Relaxed structures: amorphous SiO2/HfO2 with an oxide layer of 75% Gd and 25% Nb

Each slab has the added oxide between SiO2 below and HfO2 above. Learned potentials melted, quenched and relaxed it. DFT then relaxed only its middle, for up to 12 steps.

A slab (Gd6Hf24Nb2O110Si24), relaxed in r2SCAN:
166
Lattice="10.5 0 0 0 10.5 0 0 0 29" pbc="T T F"
O 8.124 0.929 5.034
O 9.106 3.44 5.235
O 7.974 6.078 5.178
O 5.513 0.102 5.348
O 0.269 1.223 5.306
O 7.489 8.835 5.252
Si 9.298 1.867 5.673
Si 7.098 10.354 5.696
O 2.879 0.58 5.847
O 4.642 2.486 5.939
Si 7.268 7.373 5.932
Si 8.251 4.642 5.957
O 5.643 7.14 5.972
O 1.047 9.253 6.111
Si 1.318 0.357 6.227
Si 4.408 0.924 6.231
O 6.774 4.021 6.157
O 4.247 4.987 6.194
O 2.831 7.26 6.29
Si 5.257 3.793 6.626
Si 4.265 6.544 6.614
Si 1.547 7.996 7.017
O 7.22 0.104 7.308
O 9.171 1.807 7.293
O 9.016 5.047 7.346
O 0.276 7.023 7.3
O 8.074 7.434 7.365
O 4.71 0.629 7.821
O 1.049 0.831 7.764
Si 9.333 6.546 7.92
O 5.75 8.758 8.124
O 5.366 3.629 8.238
O 4.401 6.579 8.236
Si 10.263 1.562 8.445
O 2.059 8.61 8.425
Si 6.03 10.327 8.362
O 2.837 3.448 8.798
O 0.248 3.081 8.878
Si 5.208 7.617 9.14
Si 4.35 3.558 9.48
O 9.243 6.514 9.498
O 9.634 0.938 9.767
Si 1.502 3.489 9.776
O 6.564 10.482 9.877
Si 1.59 8.786 9.964
O 10.463 8.796 10.002
O 6.241 6.769 10.087
O 4.324 8.459 10.238
O 4.656 4.845 10.434
O 4.583 2.304 10.479
O 1.231 4.91 10.491
Si 9.49 7.659 10.601
O 2.094 10.178 10.634
O 1.992 7.421 10.753
O 1.55 2.305 10.957
O 8.112 8.402 10.954
Si 7.238 9.73 11.133
Si 5.684 5.757 11.275
Si 1.222 6.193 11.524
Si 1.978 0.879 11.73
Gd 9.605 1.748 11.735
O 10.196 6.813 11.785
Si 4.557 8.335 11.824
O 8.032 0.231 12.091
Si 4.495 2.317 12.132
O 5.948 9.22 12.111
O 6.786 5.115 12.264
O 4.84 6.787 12.279
O 3.392 1.116 12.504
O 5.898 1.861 12.747
O 3.979 3.69 12.72
O 3.34 8.866 12.729
O 0.732 0.703 12.764
O 1.87 5.858 12.901
O 9.081 3.602 12.994
Gd 6.599 0.24 13.866
Nb 7.87 4.598 13.9
Gd 3.417 5.142 14.162
Si 3.314 8.861 14.353
O 4.842 9.454 14.765
O 8.59 0.369 14.922
O 8.699 5.979 14.892
O 3.496 7.367 14.92
O 2.249 9.84 15.042
O 7.38 3.351 15.246
O 5.551 5.573 15.311
Gd 0.221 0.373 15.532
O 1.525 4.807 15.5
Hf 5.5 7.506 15.631
O 3.792 3.224 15.702
O 5.947 1.342 15.784
Gd 3.791 0.931 15.93
O 7.34 8.155 16.133
O 1.736 1.834 16.153
Hf 7.83 1.46 16.419
O 9.563 2.442 16.601
Hf 9.141 7.149 16.602
O 0.108 8.567 16.566
Nb 2.064 3.637 16.725
Gd 5.716 3.828 16.775
O 5.031 7.963 17.399
O 10.069 5.663 17.562
O 7.46 5.07 17.733
O 3.365 10.116 17.736
O 3.545 4.576 17.799
O 7.703 10.476 17.82
O 0.526 0.301 17.907
Hf 9.128 3.766 18.02
O 7.361 2.541 18.133
Hf 1.585 9.125 18.071
O 0.786 3.667 18.346
Hf 6.652 8.71 18.283
O 4.617 2.142 18.431
O 8.31 7.524 18.438
O 1.283 7.432 18.962
Hf 3.898 0.556 19.43
Hf 0.618 5.675 19.407
Hf 3.872 3.753 19.533
Hf 7.282 5.982 19.532
Hf 7.798 1.012 19.566
Hf 0.591 1.33 19.621
O 9.378 2.355 19.584
O 6.136 7.513 19.739
O 2.509 2.098 19.775
O 5.852 10.318 19.762
O 9.206 5.016 19.944
O 2.078 10.043 19.935
O 5.707 4.574 19.957
O 9.306 10.345 20.048
O 2.268 4.806 20.107
O 0.501 0.8 21.635
O 4.001 0.807 21.631
O 7.501 0.807 21.634
O 0.505 6.05 21.639
O 4.002 6.058 21.636
O 7.501 6.059 21.639
O 0.503 3.524 21.829
O 4.002 3.532 21.832
O 7.505 3.533 21.827
O 0.502 8.774 21.82
O 4.003 8.78 21.834
O 7.501 8.781 21.832
Hf 2.252 4.645 22.121
Hf 5.753 4.649 22.117
Hf 9.255 4.647 22.12
Hf 2.251 9.894 22.113
Hf 5.751 9.897 22.119
Hf 9.252 9.896 22.114
Hf 0.501 2.056 23.22
Hf 4.001 2.059 23.217
Hf 7.502 2.063 23.216
Hf 0.502 7.311 23.218
Hf 4.001 7.309 23.223
Hf 7.501 7.312 23.223
O 2.25 0.764 23.585
O 5.749 0.769 23.588
O 9.251 0.766 23.587
O 2.25 3.206 23.649
O 5.754 3.209 23.642
O 9.252 3.208 23.646
O 2.254 6.017 23.593
O 5.75 6.018 23.591
O 9.252 6.019 23.592
O 2.247 8.459 23.644
O 9.255 8.461 23.643
O 5.752 8.46 23.651

A slab (Gd6Hf24Nb2O110Si24), relaxed in r2SCAN:
166
Lattice="10.5 0 0 0 10.5 0 0 0 29" pbc="T T F"
O 4.651 5.591 5.122
O 7.371 4.934 5.15
O 6.246 7.569 5.337
O 1.428 1.684 5.397
O 9.384 2.866 5.392
O 2.756 3.813 5.358
Si 6.162 5.963 5.639
O 9.777 0.232 5.662
O 4.251 1.66 5.824
Si 3.29 5.213 5.941
Si 10.389 1.69 5.966
Si 2.782 2.344 6.046
O 6.855 2.518 6.002
Si 8.045 3.649 5.978
O 2.093 6.323 5.953
O 6.211 10.37 5.963
O 8.3 8.687 6.11
O 0.492 8.458 6.3
Si 6.706 8.83 6.283
Si 5.757 1.38 6.437
Si 9.676 9.382 6.545
Si 1.117 7.121 6.992
O 6.214 5.723 7.245
O 8.59 4.231 7.418
O 3.717 4.89 7.471
O 10.267 6.33 7.477
O 10.495 1.789 7.597
O 2.528 2.356 7.665
O 6.161 8.542 7.78
O 5.701 1.542 8.05
O 9.468 9.701 8.116
Si 9.78 4.975 8.244
O 0.676 4.146 8.282
Si 5.046 5.304 8.276
O 2.06 7.514 8.263
Si 1.121 2.605 8.439
O 5.71 4.027 9.039
O 4.84 6.62 9.204
Si 6 7.797 9.204
Si 6.04 2.463 9.344
O 7.345 6.959 9.381
Si 9.869 9.444 9.65
O 9.33 5.413 9.751
Si 1.919 8.083 9.758
O 0.967 9.396 9.771
O 7.563 2.202 9.899
O 1.316 2.255 9.99
O 3.36 8.703 10.072
O 9.333 0.24 10.381
Si 8.536 6.685 10.425
O 9.356 8.096 10.392
O 5.026 2.146 10.594
O 5.762 8.728 10.557
O 1.518 6.956 10.807
Si 8.53 1.466 11.011
Si 4.308 8.637 11.351
Si 0.876 2.38 11.539
O 4.202 4.655 11.497
O 9.748 2.426 11.583
Si 4.835 3.224 11.805
O 7.93 6.415 11.894
O 7.716 0.851 12.241
O 1.637 1.139 12.318
Gd 2.458 5.779 12.274
O 4.337 7.293 12.268
O 3.704 9.823 12.321
O 1.493 3.639 12.373
O 6.324 3.64 12.41
Gd 6.019 5.816 12.716
Si 2.297 10.313 13.015
O 4.25 2.379 13.077
O 1.111 9.263 13.307
Gd 6.416 1.713 13.599
O 0.941 6.117 13.95
Gd 2.409 2.784 14.278
O 3.552 5.043 14.368
Gd 9.821 8.844 14.41
O 2.872 0.391 14.462
O 0.458 1.705 14.812
O 9.724 4.021 15.075
O 5.984 5.986 15.091
O 8.943 6.698 15.063
O 8.785 0.277 15.157
O 7.528 2.729 15.18
O 5.729 0.404 15.308
Nb 0 5.681 15.408
O 3.477 8.251 15.62
Nb 9.422 2.145 15.664
O 7.562 8.604 15.761
Hf 4.163 5.78 16.017
O 0.658 7.907 15.983
Hf 3.948 10.302 16.007
O 1.69 4.128 16.058
Hf 7.293 6.77 16.404
Hf 7.293 10.328 16.536
Si 2.143 8.103 16.566
O 3.258 1.541 16.801
O 4.493 4.111 17.135
Gd 6.667 3.305 17.176
O 7.929 5.038 17.197
O 8.102 1.588 17.314
O 2.545 6.687 17.342
O 2.282 9.546 17.39
O 10.445 2.551 17.483
Si 0.932 3.852 17.452
O 5.526 6.816 17.514
O 0.111 5.291 17.61
O 5.457 9.924 17.555
O 8.66 9.951 18.221
Hf 3.631 2.615 18.316
O 8.527 7.231 18.26
O 5.448 1.96 18.565
O 1.997 3.907 18.695
O 8.262 3.337 19.149
Hf 8.66 5.265 19.078
Hf 8.895 1.443 19.21
Hf 1.672 6.205 19.199
O 0.942 8.072 19.194
Hf 5.323 0.008 19.411
Hf 1.941 9.737 19.412
Hf 5.203 7.188 19.453
Hf 8.538 8.603 19.594
O 3.872 8.844 19.596
O 3.379 0.841 19.706
O 6.592 8.699 19.706
O 0.136 0.388 19.865
O 6.921 5.912 19.929
O 3.567 6.01 19.895
O 7.208 0.653 19.985
O 10.436 5.656 20.017
O 1.799 1.98 21.567
O 5.293 1.978 21.561
O 8.802 1.981 21.559
O 1.799 7.228 21.563
O 5.296 7.229 21.563
O 8.8 7.232 21.561
O 1.797 4.706 21.757
O 5.294 4.707 21.752
O 8.796 4.709 21.753
O 1.799 9.955 21.755
O 5.295 9.957 21.759
O 8.799 9.961 21.755
Hf 0.05 0.577 22.047
Hf 7.047 0.575 22.046
Hf 0.046 5.826 22.046
Hf 3.546 5.827 22.048
Hf 7.046 5.826 22.046
Hf 3.547 0.576 22.052
Hf 1.796 3.242 23.148
Hf 5.295 3.241 23.142
Hf 8.796 3.24 23.141
Hf 1.797 8.491 23.146
Hf 5.297 8.49 23.147
Hf 8.798 8.493 23.143
O 0.047 1.952 23.518
O 3.548 1.952 23.521
O 7.048 1.951 23.512
O 0.047 7.203 23.515
O 3.546 7.201 23.518
O 7.048 7.202 23.515
O 0.044 4.392 23.572
O 3.547 4.394 23.574
O 7.044 4.391 23.568
O 0.047 9.644 23.572
O 3.545 9.643 23.579
O 7.047 9.642 23.572

A slab (Gd6Hf24Nb2O110Si24), relaxed in r2SCAN:
166
Lattice="10.5 0 0 0 10.5 0 0 0 30" pbc="T T F"
O 0.847 8.879 5.379
O 0.932 1.259 5.595
O 0.265 6.257 5.706
O 2.784 7.264 5.721
Si 1.23 7.497 6.149
Si 0.783 10.255 6.23
O 1.045 3.868 6.3
O 5.348 8.243 6.331
O 8.918 4.305 6.368
O 4.71 5.647 6.459
Si 10.377 4.962 6.613
Si 4.135 7.156 6.578
Si 1.398 2.364 6.724
O 9.794 10.191 6.827
O 8.168 1.87 6.95
O 2.973 2.084 7.025
O 4.761 0.127 7.116
O 6.418 3.913 7.146
O 2.071 10.156 7.249
Si 7.937 3.423 7.323
O 7.31 9.97 7.331
Si 5.804 9.42 7.399
Si 8.584 0.428 7.574
Si 3.33 0.616 7.655
Si 5.347 4.935 7.775
O 1.03 7.616 7.779
O 0.608 2.029 8.105
O 3.703 7.353 8.137
O 10.328 5.417 8.175
O 4.253 4.157 8.684
O 5.888 6.121 8.797
O 8.192 3.64 8.896
Si 0.256 6.779 8.944
O 5.713 8.797 8.903
O 9.165 0.664 9.095
Si 4.938 7.411 9.194
O 3.46 0.611 9.262
Si 0.015 1.541 9.515
O 9.653 7.769 9.634
Si 3.942 3.589 10.14
O 1.219 6.264 10.092
O 5.094 2.428 10.283
O 1.045 0.67 10.405
O 10.088 2.872 10.418
O 2.471 3.059 10.417
Si 2.577 0.143 10.545
Si 8.449 3.22 10.485
O 4.573 7.408 10.748
O 2.426 9.057 10.863
O 7.931 1.816 11.191
Si 9.34 8.165 11.192
O 8.514 9.576 11.226
O 4.059 4.834 11.255
O 7.99 4.429 11.441
Gd 1.293 4.66 11.419
O 6.087 0.197 11.638
Si 5.015 1.466 11.574
O 3.588 0.644 11.756
O 8.443 6.991 11.827
Si 7.742 0.341 11.889
Si 4.117 6.324 11.87
O 0.229 8.277 12.062
O 2.522 6.68 12.21
Si 1.843 8.244 12.191
Si 8.593 5.528 12.554
O 5.128 2.565 12.732
O 10.119 5.064 12.71
O 5.056 6.658 13.099
Gd 4.685 9.281 13.324
O 8.078 0.264 13.477
O 2.501 8.903 13.497
O 7.765 5.701 13.97
O 6.771 8.569 14.025
O 5.429 0.518 14.238
Si 5.558 2.112 14.258
O 7.053 2.782 14.429
Si 7.836 9.651 14.686
Nb 6.243 6.754 14.878
O 9.218 8.828 14.929
O 4.498 2.726 15.313
O 4.508 7.581 15.41
O 5.735 5.028 15.57
Nb 7.425 3.834 16.005
O 7.284 10.159 16.127
O 9.213 3.959 16.182
Hf 0.049 8.169 16.219
O 2.154 3.238 16.285
O 3.713 10.43 16.344
Gd 3.597 4.994 16.361
O 1.677 6.92 16.377
O 1.22 9.616 16.432
O 6.961 7.169 16.553
Hf 3.226 8.576 16.651
Hf 3.547 1.921 16.905
O 6.961 2.312 17.023
Gd 0.475 3.304 17.728
O 4.447 3.56 17.83
Hf 6.321 10.229 17.86
O 6.878 4.794 18.137
O 4.338 6.161 18.108
O 4.899 8.665 18.107
O 10.023 8.254 18.162
O 4.84 1.176 18.328
O 9.962 1.449 18.314
O 9.905 5.127 18.376
Hf 6.272 6.858 18.5
O 2.373 8.439 18.466
O 2.273 1.665 18.567
Gd 0.917 10.306 18.625
O 2.178 4.589 18.723
Hf 6.177 2.892 18.76
Gd 1.127 6.529 18.787
O 7.291 8.763 18.889
O 7.188 1.011 19.176
Hf 3.763 5.101 19.807
O 7.734 6.579 19.928
Hf 3.669 1.149 20.041
Hf 8.937 1.577 19.99
Hf 8.842 4.873 19.975
Hf 8.919 8.245 19.96
Hf 3.709 8.423 19.984
O 7.661 3.254 20.108
O 2.432 10.12 20.283
O 4.746 3.144 20.387
O 10.194 3.243 20.423
O 2.644 6.662 20.354
O 5.15 6.755 20.371
O 9.83 10.128 20.354
O 10.204 6.733 20.501
O 4.946 10.121 20.475
O 3.757 1.432 22.088
O 9.005 1.43 22.085
O 3.752 4.924 22.09
O 9.002 4.924 22.092
O 3.756 8.423 22.091
O 9.004 8.421 22.09
O 1.03 1.427 22.285
O 6.281 1.425 22.28
O 1.028 4.926 22.294
O 6.279 4.924 22.287
O 1.03 8.423 22.288
O 6.28 8.424 22.285
Hf 5.164 3.174 22.573
Hf 10.415 3.175 22.577
Hf 5.165 6.672 22.574
Hf 10.415 6.674 22.58
Hf 5.168 10.175 22.574
Hf 10.418 10.175 22.572
Hf 2.502 1.426 23.672
Hf 7.752 1.426 23.669
Hf 2.501 4.923 23.677
Hf 7.75 4.923 23.675
Hf 2.501 8.423 23.675
Hf 7.75 8.423 23.673
O 3.793 3.174 24.047
O 9.044 3.174 24.049
O 3.792 6.674 24.045
O 3.795 10.177 24.044
O 9.044 10.177 24.039
O 1.353 3.173 24.104
O 6.603 3.173 24.098
O 1.352 6.677 24.108
O 6.602 6.675 24.101
O 9.042 6.675 24.05
O 1.355 10.176 24.098
O 6.605 10.177 24.098
